Relaxed structures: P63/mmc Mg(0001) on Pm-3m FeRh(111)

7 cells of Mg(0001) on 4 of FeRh(111), with [1-540] along [10-1]; the film is strained by +1.6% and +1.6% in the plane and −0.7% along its normal. The learned potential PET-MAD placed the film on the substrate, for up to three pairs of terminations. DFT then relaxed up to 6 Å on each side of the interface, with the rest of the substrate held and the rest of the film rigid, and the same atoms of each slab alone.

The interface (Fe28Mg35Rh28), relaxed in r2SCAN+rVV10:
91
Lattice="8.4411 0 0 -4.2205 7.3102 0 0 0 38.4" pbc="T T F"
Fe 0 2.437 7.536
Fe 4.221 2.437 7.536
Fe -2.11 6.092 7.536
Fe 2.11 6.092 7.536
Rh 2.11 1.218 8.397
Rh 6.331 1.218 8.397
Rh 0 4.873 8.397
Rh 4.221 4.873 8.397
Fe 0 0 9.259
Fe 4.221 0 9.259
Fe -2.11 3.655 9.259
Fe 2.11 3.655 9.259
Rh 0 2.437 10.12
Rh 4.221 2.437 10.12
Rh -2.11 6.092 10.12
Rh 2.11 6.092 10.12
Fe 2.11 1.218 10.982
Fe 6.331 1.218 10.982
Fe 0 4.873 10.982
Fe 4.221 4.873 10.982
Rh 0 0 11.844
Rh 4.221 0 11.844
Rh -2.11 3.655 11.844
Rh 2.11 3.655 11.844
Fe 0 2.437 12.705
Fe 4.221 2.437 12.705
Fe -2.11 6.092 12.705
Fe 2.11 6.092 12.705
Rh 2.111 1.218 13.567
Rh 6.331 1.218 13.56
Rh 0.002 4.872 13.567
Rh 4.221 4.873 13.567
Fe -2.112 3.66 14.43
Fe 2.109 3.656 14.447
Fe -4.22 7.309 14.431
Fe -0.005 7.309 14.43
Rh -0.005 2.436 15.28
Rh 4.222 2.435 15.28
Rh -2.111 6.091 15.293
Rh 2.107 6.096 15.279
Fe 6.328 1.22 16.133
Fe 2.108 1.223 16.155
Fe 0.001 4.873 16.157
Fe 4.214 4.874 16.156
Rh 0.002 0 16.964
Rh -2.113 3.661 16.964
Rh 2.108 3.656 16.972
Rh -0.004 7.308 16.964
Fe -0.027 2.433 17.914
Fe 4.23 2.422 17.913
Fe 2.113 6.117 17.913
Fe -2.115 6.095 17.968
Rh 6.324 1.219 18.608
Rh 2.096 1.296 18.615
Rh 0.07 4.846 18.619
Rh 4.156 4.824 18.619
Mg -2.09 3.937 19.791
Mg -3.993 7.154 19.788
Mg -0.265 7.189 19.794
Mg 0.601 2.791 20.473
Mg 3.616 2.777 20.473
Mg 2.113 5.396 20.474
Mg 6.331 1.221 21.095
Mg 1.521 0.565 22.73
Mg 5.081 4.683 22.742
Mg -0.248 5.706 22.723
Mg 4.458 1.536 23.247
Mg -0.879 2.681 23.242
Mg 2.119 3.653 23.162
Mg 2.785 6.742 23.234
Mg 3.309 0.154 25.658
Mg 6.324 1.198 25.658
Mg 0.898 2.242 25.658
Mg 3.912 3.286 25.658
Mg -1.514 4.331 25.658
Mg 1.501 5.375 25.658
Mg 4.515 6.419 25.658
Mg 1.5 0.499 28.237
Mg 4.515 1.544 28.237
Mg -0.911 2.588 28.237
Mg 2.103 3.632 28.237
Mg 5.118 4.677 28.237
Mg -0.308 5.721 28.237
Mg 2.706 6.765 28.237
Mg 3.309 0.153 30.833
Mg 6.324 1.197 30.833
Mg 0.898 2.241 30.833
Mg 3.912 3.286 30.833
Mg -1.514 4.33 30.833
Mg 1.501 5.374 30.833
Mg 4.515 6.418 30.833

The strained slab of P63/mmc Mg(0001) alone (Mg35), relaxed in r2SCAN+rVV10:
35
Lattice="8.4411 0 0 -4.2205 7.3102 0 0 0 24" pbc="T T F"
Mg 3.309 0.161 6.804
Mg 6.324 1.205 6.805
Mg 0.898 2.249 6.804
Mg 3.913 3.294 6.805
Mg -1.514 4.338 6.804
Mg 1.501 5.382 6.804
Mg 4.516 6.426 6.804
Mg 1.519 0.508 9.438
Mg 4.534 1.552 9.438
Mg -0.893 2.596 9.439
Mg 2.122 3.641 9.438
Mg 5.137 4.685 9.438
Mg -0.29 5.729 9.438
Mg 2.725 6.773 9.438
Mg 3.317 0.159 11.998
Mg 6.332 1.203 11.998
Mg 0.906 2.247 11.998
Mg 3.92 3.292 11.998
Mg -1.506 4.336 11.998
Mg 1.509 5.38 11.998
Mg 4.523 6.425 11.998
Mg 1.508 0.505 14.576
Mg 4.523 1.549 14.576
Mg -0.903 2.593 14.576
Mg 2.111 3.637 14.576
Mg 5.126 4.682 14.576
Mg -0.3 5.726 14.576
Mg 2.714 6.77 14.576
Mg 3.317 0.158 17.173
Mg 6.332 1.202 17.173
Mg 0.906 2.246 17.173
Mg 3.92 3.291 17.173
Mg -1.506 4.335 17.173
Mg 1.509 5.379 17.173
Mg 4.523 6.424 17.173

The interface (Fe28Mg35Rh28), relaxed in r2SCAN+rVV10:
91
Lattice="8.4411 0 0 -4.2205 7.3102 0 0 0 38.4" pbc="T T F"
Rh 2.11 1.218 7.439
Rh 6.331 1.218 7.439
Rh 0 4.873 7.439
Rh 4.221 4.873 7.439
Fe 0 0 8.301
Fe 4.221 0 8.301
Fe -2.11 3.655 8.301
Fe 2.11 3.655 8.301
Rh 0 2.437 9.162
Rh 4.221 2.437 9.162
Rh -2.11 6.092 9.162
Rh 2.11 6.092 9.162
Fe 2.11 1.218 10.024
Fe 6.331 1.218 10.024
Fe 0 4.873 10.024
Fe 4.221 4.873 10.024
Rh 0 0 10.885
Rh 4.221 0 10.885
Rh -2.11 3.655 10.885
Rh 2.11 3.655 10.885
Fe 0 2.437 11.747
Fe 4.221 2.437 11.747
Fe -2.11 6.092 11.747
Fe 2.11 6.092 11.747
Rh 2.11 1.218 12.608
Rh 6.331 1.218 12.608
Rh 0 4.873 12.608
Rh 4.221 4.873 12.608
Fe -2.111 3.658 13.445
Fe 2.11 3.655 13.448
Fe -4.218 7.309 13.446
Fe -0.002 7.309 13.444
Rh 0.001 2.437 14.325
Rh 4.221 2.437 14.331
Rh -2.107 6.089 14.349
Rh 2.111 6.09 14.323
Fe 2.108 1.207 15.203
Fe 6.332 1.217 15.206
Fe -0.005 4.878 15.202
Fe 4.23 4.878 15.206
Rh 4.23 0.007 15.991
Rh -2.102 3.643 15.992
Rh 2.114 3.652 15.991
Rh 4.212 7.309 15.991
Fe -0.016 2.407 16.969
Fe 4.251 2.435 16.979
Fe 2.094 6.121 16.966
Fe -2.111 6.094 17.134
Rh 6.327 1.226 17.817
Rh 2.124 1.31 17.764
Rh 0.058 4.811 17.759
Rh 4.133 4.852 17.765
Fe -2.136 3.824 18.417
Fe -4.059 7.244 18.414
Fe -0.136 7.2 18.416
Fe 2.11 3.658 18.5
Mg -0.425 2.248 19.837
Mg 2.163 6.545 19.83
Mg 4.605 2.158 19.857
Mg 2.079 0.568 20.436
Mg -0.549 5.233 20.433
Mg 4.814 5.179 20.436
Mg 2.12 3.658 21.053
Mg -0.236 0.88 22.773
Mg 5.758 3.005 22.778
Mg 0.912 7.134 22.793
Mg -2.083 6.109 23.041
Mg 2.825 1.883 23.176
Mg 0.255 3.985 23.191
Mg 3.346 5.154 23.18
Mg 1.523 0.527 25.594
Mg 4.538 1.571 25.594
Mg -0.889 2.615 25.594
Mg 2.126 3.659 25.594
Mg 5.141 4.704 25.594
Mg -0.286 5.748 25.594
Mg 2.729 6.792 25.594
Mg -0.286 0.873 28.173
Mg 2.729 1.917 28.173
Mg 5.744 2.961 28.173
Mg 0.317 4.005 28.173
Mg 3.332 5.05 28.173
Mg -2.095 6.094 28.173
Mg 0.92 7.138 28.173
Mg 1.523 0.526 30.769
Mg 4.538 1.57 30.769
Mg -0.889 2.614 30.769
Mg 2.126 3.659 30.769
Mg 5.141 4.703 30.769
Mg -0.286 5.747 30.769
Mg 2.729 6.792 30.769
